Relaxed structures: P63/mmc Nb2AlC(0001) on Pnma SrHfO3(001)

11 cells of Nb2AlC(0001) on 2 of SrHfO3(001), with [5-4-10] along [010]; the film is strained by +4.9% and −1.8% in the plane and −1.3% along its normal. The learned potential PET-MAD placed the film on the substrate, for up to three pairs of terminations. DFT then relaxed up to 6 Å on each side of the interface, with the rest of the substrate held and the rest of the film rigid, and the same atoms of each slab alone.

The interface (22 Al, 22 C, 28 Hf, 44 Nb, 84 O and 28 Sr atoms), relaxed in r2SCAN+rVV10:
228
Lattice="0 8.1463 0 -11.558 0 0 0 0 46.08" pbc="T T F"
O -9.655 0.051 6.795
O -3.876 0.051 6.795
O -9.656 4.026 6.795
O -3.877 4.026 6.795
O -5.981 6.112 7.326
O -0.202 6.112 7.326
Sr -8.54 6.114 7.501
Sr -2.761 6.114 7.501
Sr -8.521 2.041 7.657
O -5.953 2.039 7.744
Sr -2.742 2.041 7.657
O -0.174 2.039 7.744
Hf -11.323 4.12 7.757
Hf -5.544 4.12 7.757
Hf -11.323 8.103 7.756
Hf -5.544 8.103 7.756
O -7.443 4.258 8.912
O -1.664 4.258 8.912
O -7.442 7.964 8.913
O -1.663 7.964 8.913
O -10.432 4.311 9.484
O -4.653 4.311 9.484
O -10.432 7.907 9.483
O -4.653 7.907 9.483
O -8.818 2.038 10.185
O -3.039 2.038 10.185
Hf -8.637 0.008 10.558
Hf -2.858 0.008 10.558
Sr -11.411 2.038 10.617
Sr -5.631 2.038 10.617
Hf -8.637 4.067 10.558
Hf -2.858 4.067 10.558
Sr -5.95 6.111 10.604
Sr -0.171 6.111 10.604
O -8.573 6.111 10.947
O -2.794 6.111 10.947
O -7.042 0.291 11.847
O -1.263 0.291 11.847
O -7.042 3.782 11.847
O -1.263 3.782 11.847
O -9.931 0.291 12.21
O -4.152 0.291 12.21
O -9.931 3.782 12.21
O -4.152 3.782 12.21
O -11.479 6.11 13.076
O -5.7 6.11 13.076
Sr -8.527 2.037 13.439
Sr -2.748 2.037 13.439
Hf -5.779 0 13.469
Hf 0 0 13.469
Hf -5.779 4.073 13.469
Hf 0 4.073 13.469
Sr -8.81 6.11 13.499
Sr -3.031 6.11 13.499
O -5.858 2.037 13.862
O -0.079 2.037 13.862
O -7.406 4.364 14.727
O -1.627 4.364 14.727
O -7.406 7.855 14.727
O -1.627 7.855 14.727
O -10.295 4.364 15.091
O -4.516 4.364 15.091
O -10.295 7.855 15.091
O -4.516 7.855 15.091
O -8.748 2.037 15.957
O -2.969 2.037 15.957
Hf -8.668 0 16.349
Hf -2.889 0 16.349
Hf -8.668 4.073 16.349
Hf -2.889 4.073 16.349
Sr -5.92 6.11 16.32
Sr -0.141 6.11 16.32
Sr -11.417 2.037 16.379
Sr -5.638 2.037 16.379
O -8.589 6.11 16.742
O -2.81 6.11 16.742
O -7.042 0.291 17.608
O -1.263 0.291 17.608
O -7.042 3.782 17.608
O -1.263 3.782 17.608
O -9.931 0.291 17.972
O -4.152 0.291 17.972
O -9.931 3.782 17.972
O -4.152 3.782 17.972
O -11.479 6.11 18.837
O -5.7 6.11 18.837
Hf -5.779 0 19.23
Hf 0 0 19.23
Sr -8.527 2.037 19.2
Sr -2.748 2.037 19.2
Hf -5.779 4.073 19.23
Hf 0 4.073 19.23
Sr -8.81 6.11 19.26
Sr -3.031 6.11 19.26
O -5.858 2.037 19.623
O -0.079 2.037 19.623
O -7.406 4.364 20.489
O -1.627 4.364 20.489
O -7.406 7.855 20.489
O -1.627 7.855 20.489
O -10.268 7.859 20.837
O -4.516 7.862 20.827
O -10.277 4.379 20.854
O -4.528 4.357 20.854
O -8.759 2.038 21.735
O -3.031 2.042 21.707
Sr -5.872 6.152 21.999
Hf -2.884 0.012 22.136
Sr -5.641 2.022 22.14
Hf -8.669 4.075 22.096
Hf -2.893 4.059 22.104
Sr -0.17 6.172 22.052
Hf -8.657 8.141 22.122
Sr -11.416 1.986 22.16
O -8.462 6.101 22.445
O -2.876 6.1 22.456
O -1.234 0.292 23.245
O -1.287 3.717 23.364
O -7.078 0.41 23.463
O -7.099 3.672 23.524
O -9.94 0.143 23.72
O -4.267 0.349 23.744
O -9.919 3.862 23.74
O -4.221 3.766 23.777
O -5.738 6.144 24.471
O -0.095 6.058 24.451
Sr -8.664 1.988 24.832
Sr -2.64 1.965 24.834
Sr -2.778 6.038 24.931
Sr -8.823 6.102 24.871
Hf -11.552 4.069 24.989
Hf -5.8 4.245 24.979
Hf -5.826 8.097 25.089
Hf -11.514 8.054 25.163
O -11.445 2.007 25.36
O -1.835 8.046 25.75
O -1.719 4.069 26.132
O -6.179 1.912 26.173
O -7.623 7.771 26.179
O -7.354 4.651 26.391
Nb -11.103 2.093 27.672
Nb -4.868 0.74 27.85
Nb -7.943 1.271 27.841
Nb -5.9 3.531 27.826
Nb -9.047 4.317 27.836
Nb -0.647 5.057 27.823
Nb -6.983 6.548 27.833
Nb -1.767 8.052 27.771
Nb -2.694 2.998 27.885
Nb -10.191 7.277 27.868
Nb -3.891 5.859 27.957
C -6.574 0.144 29.049
C -9.785 0.899 28.976
C -1.343 1.666 28.955
C -7.688 3.079 29.022
C -10.831 3.832 28.998
C -8.703 6.059 29.032
C -0.341 6.852 29.028
C -4.458 2.415 29.074
C -2.424 4.666 29.079
C -5.612 5.324 29.064
C -3.48 7.601 29.05
Nb -11.536 0.46 30.225
Nb -9.431 2.62 30.217
Nb -8.371 7.801 30.248
Nb -3.101 1.184 30.25
Nb -6.274 1.909 30.263
Nb -0.983 3.382 30.266
Nb -4.183 4.136 30.281
Nb -7.33 4.823 30.273
Nb -10.464 5.583 30.258
Nb -2.05 6.373 30.278
Nb -5.238 7.094 30.265
Al -4.88 0.72 32.485
Al -8.033 1.46 32.485
Al -11.185 2.201 32.485
Al -2.779 2.941 32.485
Al -5.931 3.682 32.485
Al -9.083 4.422 32.485
Al -0.677 5.163 32.485
Al -3.83 5.903 32.485
Al -6.982 6.644 32.485
Al -10.134 7.385 32.485
Al -1.728 8.125 32.485
Nb -11.528 0.45 34.691
Nb -3.122 1.191 34.691
Nb -6.274 1.932 34.691
Nb -9.426 2.672 34.691
Nb -1.02 3.413 34.691
Nb -4.173 4.153 34.691
Nb -7.325 4.894 34.691
Nb -10.477 5.634 34.691
Nb -2.071 6.375 34.691
Nb -5.223 7.116 34.691
Nb -8.376 7.856 34.691
C -6.623 0.194 35.918
C -9.775 0.934 35.918
C -1.369 1.675 35.918
C -4.522 2.415 35.918
C -7.674 3.156 35.918
C -10.826 3.896 35.918
C -2.42 4.637 35.918
C -5.572 5.378 35.918
C -8.725 6.118 35.918
C -0.319 6.859 35.918
C -3.471 7.599 35.918
Nb -4.872 0.675 37.14
Nb -8.024 1.416 37.14
Nb -11.176 2.156 37.14
Nb -2.771 2.897 37.14
Nb -5.923 3.638 37.14
Nb -9.075 4.378 37.14
Nb -0.669 5.119 37.14
Nb -3.821 5.859 37.14
Nb -6.973 6.6 37.14
Nb -10.126 7.34 37.14
Nb -1.72 8.081 37.14
Al -11.533 0.399 39.332
Al -3.127 1.14 39.332
Al -6.279 1.881 39.332
Al -9.431 2.621 39.332
Al -1.025 3.362 39.332
Al -4.178 4.102 39.332
Al -7.33 4.843 39.332
Al -10.482 5.583 39.332
Al -2.076 6.324 39.332
Al -5.228 7.065 39.332
Al -8.38 7.805 39.332

The slab of Pnma SrHfO3(001) alone (28 Hf, 84 O and 28 Sr atoms), relaxed in r2SCAN+rVV10:
140
Lattice="0 8.1463 0 -11.558 0 0 0 0 33.6" pbc="T T F"
O -9.655 0.051 7.245
O -3.876 0.051 7.245
O -9.656 4.026 7.245
O -3.877 4.026 7.245
O -5.981 6.112 7.776
O -0.202 6.112 7.776
Sr -8.54 6.114 7.951
Sr -2.761 6.114 7.951
Sr -8.521 2.041 8.107
Sr -2.742 2.041 8.107
O -5.953 2.039 8.194
O -0.174 2.039 8.194
Hf -11.323 4.12 8.207
Hf -5.544 4.12 8.207
Hf -11.323 8.103 8.206
Hf -5.544 8.103 8.206
O -7.443 4.258 9.362
O -1.664 4.258 9.362
O -7.442 7.964 9.363
O -1.663 7.964 9.363
O -10.432 4.311 9.934
O -4.653 4.311 9.934
O -10.432 7.907 9.933
O -4.653 7.907 9.933
O -8.818 2.038 10.635
O -3.039 2.038 10.635
Hf -8.637 0.008 11.008
Hf -2.858 0.008 11.008
Hf -8.637 4.067 11.008
Hf -2.858 4.067 11.008
Sr -11.411 2.038 11.067
Sr -5.631 2.038 11.067
Sr -5.95 6.111 11.054
Sr -0.171 6.111 11.054
O -8.573 6.111 11.397
O -2.794 6.111 11.397
O -7.042 0.291 12.297
O -1.263 0.291 12.297
O -7.042 3.782 12.297
O -1.263 3.782 12.297
O -9.931 0.291 12.66
O -4.152 0.291 12.66
O -9.931 3.782 12.66
O -4.152 3.782 12.66
O -11.479 6.11 13.526
O -5.7 6.11 13.526
Hf -5.779 0 13.919
Hf 0 0 13.919
Sr -8.527 2.037 13.889
Sr -2.748 2.037 13.889
Hf -5.779 4.073 13.919
Hf 0 4.073 13.919
Sr -8.81 6.11 13.949
Sr -3.031 6.11 13.949
O -5.858 2.037 14.312
O -0.079 2.037 14.312
O -7.406 4.364 15.177
O -1.627 4.364 15.177
O -7.406 7.855 15.177
O -1.627 7.855 15.177
O -10.295 4.364 15.541
O -4.516 4.364 15.541
O -10.295 7.855 15.541
O -4.516 7.855 15.541
O -8.748 2.037 16.407
O -2.969 2.037 16.407
Hf -8.668 0 16.8
Hf -2.889 0 16.8
Sr -11.417 2.037 16.829
Sr -5.638 2.037 16.829
Hf -8.668 4.073 16.8
Hf -2.889 4.073 16.8
Sr -5.92 6.11 16.77
Sr -0.141 6.11 16.77
O -8.589 6.11 17.192
O -2.81 6.11 17.192
O -7.042 0.291 18.058
O -1.263 0.291 18.058
O -7.042 3.782 18.058
O -1.263 3.782 18.058
O -9.931 0.291 18.422
O -4.152 0.291 18.422
O -9.931 3.782 18.422
O -4.152 3.782 18.422
O -11.479 6.11 19.288
O -5.7 6.11 19.288
Hf -5.779 0 19.68
Hf 0 0 19.68
Sr -8.527 2.037 19.65
Sr -2.748 2.037 19.65
Hf -5.779 4.073 19.68
Hf 0 4.073 19.68
Sr -8.81 6.11 19.71
Sr -3.031 6.11 19.71
O -5.858 2.037 20.073
O -0.079 2.037 20.073
O -7.406 4.364 20.939
O -1.627 4.364 20.939
O -7.406 7.855 20.939
O -1.627 7.855 20.939
O -10.282 4.373 21.308
O -4.503 4.372 21.308
O -10.281 7.846 21.308
O -4.503 7.846 21.308
O -8.761 2.036 22.206
O -2.981 2.036 22.206
Sr -11.369 2.036 22.544
Sr -5.59 2.037 22.544
Sr -5.918 6.11 22.529
Sr -0.14 6.11 22.529
Hf -8.69 4.08 22.589
Hf -2.91 4.08 22.589
Hf -8.689 8.138 22.589
Hf -2.91 8.138 22.589
O -8.505 6.109 22.974
O -2.727 6.109 22.974
O -6.897 0.245 23.667
O -1.118 0.244 23.667
O -6.897 3.827 23.668
O -1.118 3.828 23.667
O -9.887 0.178 24.242
O -4.108 0.178 24.243
O -9.887 3.894 24.242
O -4.108 3.893 24.242
Hf -5.999 0.046 25.385
Hf -0.22 0.045 25.386
Hf -5.999 4.026 25.386
Hf -0.22 4.027 25.386
O -11.389 6.109 25.39
O -5.61 6.109 25.39
Sr -8.809 6.109 25.494
Sr -3.03 6.109 25.494
Sr -8.792 2.036 25.669
Sr -3.013 2.036 25.67
O -11.345 2.036 25.82
O -5.565 2.036 25.822
O -7.659 4.12 26.355
O -1.88 4.12 26.355
O -7.659 8.098 26.355
O -1.88 8.098 26.355

The strained slab of P63/mmc Nb2AlC(0001) alone (22 Al, 22 C and 44 Nb atoms), relaxed in r2SCAN+rVV10:
88
Lattice="0 8.1463 0 -11.558 0 0 0 0 25.6" pbc="T T F"
Nb -4.893 0.631 7.05
Nb -8.045 1.372 7.05
Nb -11.197 2.112 7.05
Nb -2.791 2.853 7.05
Nb -5.944 3.594 7.05
Nb -9.096 4.334 7.05
Nb -0.69 5.075 7.05
Nb -3.842 5.815 7.05
Nb -6.994 6.556 7.05
Nb -10.146 7.296 7.05
Nb -1.741 8.037 7.05
C -6.651 0.145 8.199
C -9.803 0.886 8.199
C -1.398 1.627 8.199
C -4.55 2.367 8.199
C -7.702 3.108 8.199
C -10.854 3.848 8.199
C -2.448 4.589 8.199
C -5.601 5.329 8.199
C -8.753 6.07 8.199
C -0.347 6.811 8.199
C -3.499 7.551 8.199
Nb -0.004 0.396 9.445
Nb -3.157 1.136 9.445
Nb -6.309 1.877 9.445
Nb -9.461 2.618 9.445
Nb -1.055 3.358 9.445
Nb -4.207 4.099 9.445
Nb -7.359 4.839 9.445
Nb -10.512 5.58 9.445
Nb -2.106 6.321 9.445
Nb -5.258 7.061 9.445
Nb -8.41 7.802 9.445
Al -4.913 0.693 11.671
Al -8.065 1.434 11.671
Al -11.217 2.175 11.671
Al -2.811 2.915 11.671
Al -5.963 3.656 11.671
Al -9.116 4.396 11.671
Al -0.71 5.137 11.671
Al -3.862 5.877 11.671
Al -7.014 6.618 11.671
Al -10.166 7.358 11.671
Al -1.76 8.099 11.671
Nb -0.002 0.424 13.878
Nb -3.154 1.165 13.878
Nb -6.306 1.905 13.878
Nb -9.459 2.646 13.878
Nb -1.053 3.387 13.878
Nb -4.205 4.127 13.878
Nb -7.357 4.868 13.878
Nb -10.509 5.608 13.878
Nb -2.103 6.349 13.878
Nb -5.256 7.09 13.878
Nb -8.408 7.83 13.878
C -6.655 0.167 15.104
C -9.808 0.908 15.104
C -1.402 1.649 15.104
C -4.554 2.389 15.104
C -7.706 3.13 15.104
C -10.858 3.87 15.104
C -2.453 4.611 15.104
C -5.605 5.351 15.104
C -8.757 6.092 15.104
C -0.351 6.833 15.104
C -3.503 7.573 15.104
Nb -4.904 0.649 16.326
Nb -8.056 1.39 16.326
Nb -11.209 2.13 16.326
Nb -2.803 2.871 16.326
Nb -5.955 3.611 16.326
Nb -9.107 4.352 16.326
Nb -0.701 5.093 16.326
Nb -3.854 5.833 16.326
Nb -7.006 6.574 16.326
Nb -10.158 7.314 16.326
Nb -1.752 8.055 16.326
Al -0.007 0.373 18.518
Al -3.159 1.114 18.518
Al -6.311 1.855 18.518
Al -9.463 2.595 18.518
Al -1.058 3.336 18.518
Al -4.21 4.076 18.518
Al -7.362 4.817 18.518
Al -10.514 5.557 18.518
Al -2.108 6.298 18.518
Al -5.261 7.038 18.518
Al -8.413 7.779 18.518

The interface (22 Al, 22 C, 28 Hf, 44 Nb, 84 O and 28 Sr atoms), relaxed in r2SCAN+rVV10:
228
Lattice="0 8.1463 0 -11.558 0 0 0 0 46.08" pbc="T T F"
O -7.724 0.053 6.703
O -1.945 0.053 6.703
O -9.693 3.99 6.814
O -3.914 3.99 6.814
O -11.478 6.12 7.402
O -5.699 6.12 7.402
Sr -8.748 6.144 7.631
Sr -2.97 6.144 7.631
Sr -8.648 2.06 7.732
Sr -2.869 2.06 7.732
Hf -6.087 8.093 7.736
Hf -0.308 8.093 7.736
Hf -11.341 4.112 7.818
Hf -5.562 4.112 7.818
O -5.868 2.034 7.895
O -0.089 2.034 7.895
O -7.473 4.314 8.921
O -1.694 4.314 8.921
O -10.089 7.964 9.124
O -4.31 7.964 9.124
O -7.152 7.778 9.318
O -1.373 7.778 9.318
O -10.43 4.251 9.544
O -4.651 4.251 9.544
O -8.712 2.035 10.265
O -2.933 2.035 10.265
Hf -8.692 0.001 10.637
Hf -2.913 0.001 10.637
Sr -11.453 2.029 10.632
Sr -5.674 2.029 10.632
Hf -8.628 4.072 10.624
Hf -2.849 4.072 10.624
Sr -5.838 6.144 10.647
Sr -0.059 6.144 10.647
O -8.684 6.103 11.028
O -2.905 6.103 11.028
O -7.042 0.291 11.906
O -1.263 0.291 11.906
O -7.042 3.782 11.906
O -1.263 3.782 11.906
O -9.931 0.291 12.27
O -4.152 0.291 12.27
O -9.931 3.782 12.27
O -4.152 3.782 12.27
O -11.479 6.11 13.135
O -5.7 6.11 13.135
Hf -5.779 0 13.528
Hf 0 0 13.528
Sr -8.527 2.037 13.498
Sr -2.748 2.037 13.498
Hf -5.779 4.073 13.528
Hf 0 4.073 13.528
Sr -8.81 6.11 13.558
Sr -3.031 6.11 13.558
O -5.858 2.037 13.921
O -0.079 2.037 13.921
O -7.406 4.364 14.787
O -1.627 4.364 14.787
O -7.406 7.855 14.787
O -1.627 7.855 14.787
O -10.295 4.364 15.15
O -4.516 4.364 15.15
O -10.295 7.855 15.15
O -4.516 7.855 15.15
O -8.748 2.037 16.016
O -2.969 2.037 16.016
Hf -8.668 0 16.409
Hf -2.889 0 16.409
Sr -11.417 2.037 16.439
Sr -5.638 2.037 16.439
Hf -8.668 4.073 16.409
Hf -2.889 4.073 16.409
Sr -5.92 6.11 16.379
Sr -0.141 6.11 16.379
O -8.589 6.11 16.802
O -2.81 6.11 16.802
O -7.042 0.291 17.667
O -1.263 0.291 17.667
O -7.042 3.782 17.667
O -1.263 3.782 17.667
O -9.931 0.291 18.031
O -4.152 0.291 18.031
O -9.931 3.782 18.031
O -4.152 3.782 18.031
O -11.479 6.11 18.897
O -5.7 6.11 18.897
Hf -5.779 0 19.29
Hf 0 0 19.29
Sr -8.527 2.037 19.26
Sr -2.748 2.037 19.26
Hf -5.779 4.073 19.29
Hf 0 4.073 19.29
Sr -8.81 6.11 19.319
Sr -3.031 6.11 19.319
O -5.858 2.037 19.682
O -0.079 2.037 19.682
O -7.406 4.364 20.548
O -1.627 4.364 20.548
O -7.406 7.855 20.548
O -1.627 7.855 20.548
O -10.313 4.308 20.934
O -4.511 4.33 20.907
O -10.296 7.836 20.894
O -4.495 7.869 20.879
O -8.708 2.027 21.782
O -2.809 2.035 21.783
Sr -5.906 6.067 22.119
Hf -2.894 0 22.152
Sr -5.665 2.011 22.198
Sr -11.471 2.108 22.233
Hf -8.648 4.057 22.181
Hf -2.882 4.072 22.163
Sr -0.109 6.083 22.155
Hf -8.696 8.141 22.153
O -8.649 6.1 22.492
O -2.858 6.116 22.497
O -6.977 3.764 23.345
O -1.281 3.948 23.49
O -7.172 0.128 23.587
O -4.294 0.36 23.622
O -1.403 0.223 23.668
O -10.049 0.432 23.682
O -4.15 3.67 23.749
O -9.957 3.846 23.862
O -5.521 6.023 24.565
O -11.42 6.205 24.623
Sr -2.789 2.018 24.943
Sr -8.454 2.085 24.963
Sr -8.7 6.055 24.979
Sr -2.895 6.116 24.964
Hf -5.696 8.025 25.033
Hf -11.452 0.104 25.088
Hf -5.692 4.014 25.097
Hf -0.004 4.182 25.152
O -0.255 2.15 25.443
O -5.936 1.889 25.493
O -7.478 4.23 25.883
O -4.066 7.963 26.302
O -1.908 4.212 26.402
O -9.735 0.316 26.493
Nb -5.924 1.518 27.762
Nb -0.713 2.829 27.826
Nb -2.774 0.516 27.94
Nb -3.76 3.668 27.904
Nb -7.054 4.364 27.893
Nb -4.867 6.617 27.896
Nb -1.652 5.761 28.008
Nb -8.079 7.378 27.951
Nb -9.135 2.03 28.069
Nb -10.153 4.998 28.074
Nb -11.158 7.963 28.062
C -4.583 0.204 29.086
C -7.643 0.913 29.129
C -2.424 2.327 29.089
C -5.578 3.162 29.072
C -3.47 5.365 29.124
C -6.641 6.105 29.079
C -10.88 1.592 29.176
C -8.709 3.822 29.163
C -0.346 4.531 29.191
C -9.768 6.775 29.214
C -1.377 7.525 29.216
Nb -4.19 1.911 30.311
Nb -5.239 4.866 30.334
Nb -6.278 7.836 30.33
Nb -9.419 0.391 30.432
Nb -1.052 1.152 30.374
Nb -7.311 2.636 30.356
Nb -10.494 3.34 30.395
Nb -2.095 4.077 30.388
Nb -8.364 5.592 30.382
Nb -11.55 6.312 30.438
Nb -3.145 7.068 30.362
Al -2.792 0.702 32.597
Al -5.944 1.442 32.597
Al -9.096 2.183 32.597
Al -0.691 2.924 32.597
Al -3.843 3.664 32.597
Al -6.995 4.405 32.597
Al -10.147 5.145 32.597
Al -1.741 5.886 32.597
Al -4.893 6.626 32.597
Al -8.046 7.367 32.597
Al -11.198 8.108 32.597
Nb -9.439 0.433 34.803
Nb -1.034 1.173 34.803
Nb -4.186 1.914 34.803
Nb -7.338 2.655 34.803
Nb -10.49 3.395 34.803
Nb -2.084 4.136 34.803
Nb -5.236 4.876 34.803
Nb -8.389 5.617 34.803
Nb -11.541 6.357 34.803
Nb -3.135 7.098 34.803
Nb -6.287 7.839 34.803
C -4.535 0.176 36.03
C -7.687 0.916 36.03
C -10.839 1.657 36.03
C -2.433 2.398 36.03
C -5.585 3.138 36.03
C -8.738 3.879 36.03
C -0.332 4.619 36.03
C -3.484 5.36 36.03
C -6.636 6.101 36.03
C -9.788 6.841 36.03
C -1.383 7.582 36.03
Nb -2.784 0.658 37.252
Nb -5.936 1.398 37.252
Nb -9.088 2.139 37.252
Nb -0.682 2.879 37.252
Nb -3.834 3.62 37.252
Nb -6.987 4.361 37.252
Nb -10.139 5.101 37.252
Nb -1.733 5.842 37.252
Nb -4.885 6.582 37.252
Nb -8.037 7.323 37.252
Nb -11.189 8.063 37.252
Al -9.444 0.382 39.444
Al -1.038 1.123 39.444
Al -4.191 1.863 39.444
Al -7.343 2.604 39.444
Al -10.495 3.344 39.444
Al -2.089 4.085 39.444
Al -5.241 4.825 39.444
Al -8.393 5.566 39.444
Al -11.546 6.306 39.444
Al -3.14 7.047 39.444
Al -6.292 7.788 39.444

The slab of Pnma SrHfO3(001) alone (28 Hf, 84 O and 28 Sr atoms), relaxed in r2SCAN+rVV10:
140
Lattice="0 8.1463 0 -11.558 0 0 0 0 33.6" pbc="T T F"
O -7.724 0.053 7.115
O -1.945 0.053 7.115
O -9.693 3.99 7.227
O -3.914 3.99 7.227
O -11.478 6.12 7.814
O -5.699 6.12 7.814
Sr -8.748 6.144 8.044
Sr -2.97 6.144 8.044
Sr -8.648 2.06 8.145
Sr -2.869 2.06 8.145
Hf -6.087 8.093 8.149
Hf -0.308 8.093 8.149
Hf -11.341 4.112 8.231
Hf -5.562 4.112 8.231
O -5.868 2.034 8.308
O -0.089 2.034 8.308
O -7.473 4.314 9.334
O -1.694 4.314 9.334
O -10.089 7.964 9.536
O -4.31 7.964 9.536
O -7.152 7.778 9.731
O -1.373 7.778 9.731
O -10.43 4.251 9.957
O -4.651 4.251 9.957
O -8.712 2.035 10.678
O -2.933 2.035 10.678
Hf -8.692 0.001 11.05
Hf -2.913 0.001 11.05
Sr -11.453 2.029 11.045
Sr -5.674 2.029 11.045
Hf -8.628 4.072 11.037
Hf -2.849 4.072 11.037
Sr -5.838 6.144 11.06
Sr -0.059 6.144 11.06
O -8.684 6.103 11.441
O -2.905 6.103 11.441
O -7.042 0.291 12.319
O -1.263 0.291 12.319
O -7.042 3.782 12.319
O -1.263 3.782 12.319
O -9.931 0.291 12.682
O -4.152 0.291 12.682
O -9.931 3.782 12.682
O -4.152 3.782 12.682
O -11.479 6.11 13.548
O -5.7 6.11 13.548
Hf -5.779 0 13.941
Hf 0 0 13.941
Sr -8.527 2.037 13.911
Sr -2.748 2.037 13.911
Hf -5.779 4.073 13.941
Hf 0 4.073 13.941
Sr -8.81 6.11 13.971
Sr -3.031 6.11 13.971
O -5.858 2.037 14.334
O -0.079 2.037 14.334
O -7.406 4.364 15.2
O -1.627 4.364 15.2
O -7.406 7.855 15.2
O -1.627 7.855 15.2
O -10.295 4.364 15.563
O -4.516 4.364 15.563
O -10.295 7.855 15.563
O -4.516 7.855 15.563
O -8.748 2.037 16.429
O -2.969 2.037 16.429
Hf -8.668 0 16.822
Hf -2.889 0 16.822
Hf -8.668 4.073 16.822
Hf -2.889 4.073 16.822
Sr -5.92 6.11 16.792
Sr -0.141 6.11 16.792
Sr -11.417 2.037 16.852
Sr -5.638 2.037 16.852
O -8.589 6.11 17.215
O -2.81 6.11 17.215
O -7.042 0.291 18.08
O -1.263 0.291 18.08
O -7.042 3.782 18.08
O -1.263 3.782 18.08
O -9.931 0.291 18.444
O -4.152 0.291 18.444
O -9.931 3.782 18.444
O -4.152 3.782 18.444
O -11.479 6.11 19.31
O -5.7 6.11 19.31
Hf -5.779 0 19.702
Hf 0 0 19.702
Sr -8.527 2.037 19.673
Sr -2.748 2.037 19.673
Hf -5.779 4.073 19.702
Hf 0 4.073 19.702
Sr -8.81 6.11 19.732
Sr -3.031 6.11 19.732
O -5.858 2.037 20.095
O -0.079 2.037 20.095
O -7.406 4.364 20.961
O -1.627 4.364 20.961
O -7.406 7.855 20.961
O -1.627 7.855 20.961
O -10.242 7.815 21.238
O -4.463 7.814 21.238
O -10.316 4.325 21.36
O -4.537 4.325 21.36
O -8.649 2.037 22.219
O -2.871 2.037 22.218
Sr -11.505 2.041 22.572
Sr -5.724 2.044 22.572
Hf -8.705 4.075 22.602
Hf -2.925 4.075 22.603
Sr -5.872 6.13 22.588
Sr -0.092 6.13 22.587
Hf -8.658 8.14 22.578
Hf -2.88 8.14 22.578
O -8.637 6.105 22.954
O -2.856 6.105 22.955
O -6.914 3.902 23.7
O -1.135 3.899 23.7
O -10.262 0.307 23.837
O -4.484 0.307 23.836
O -7.307 0.163 24.141
O -1.528 0.166 24.14
O -9.862 3.832 24.315
O -4.083 3.83 24.314
O -11.486 6.11 25.322
O -5.704 6.11 25.323
Hf -5.99 4.04 25.414
Hf -0.21 4.04 25.414
Hf -11.275 0.046 25.462
Hf -5.496 0.046 25.462
Sr -8.68 6.093 25.48
Sr -2.899 6.094 25.482
Sr -8.59 2.011 25.602
Sr -2.81 2.011 25.6
O -5.857 2.023 25.793
O -0.075 2.024 25.795
O -7.627 4.159 26.424
O -1.848 4.158 26.424
O -9.637 8.098 26.481
O -3.858 8.1 26.481
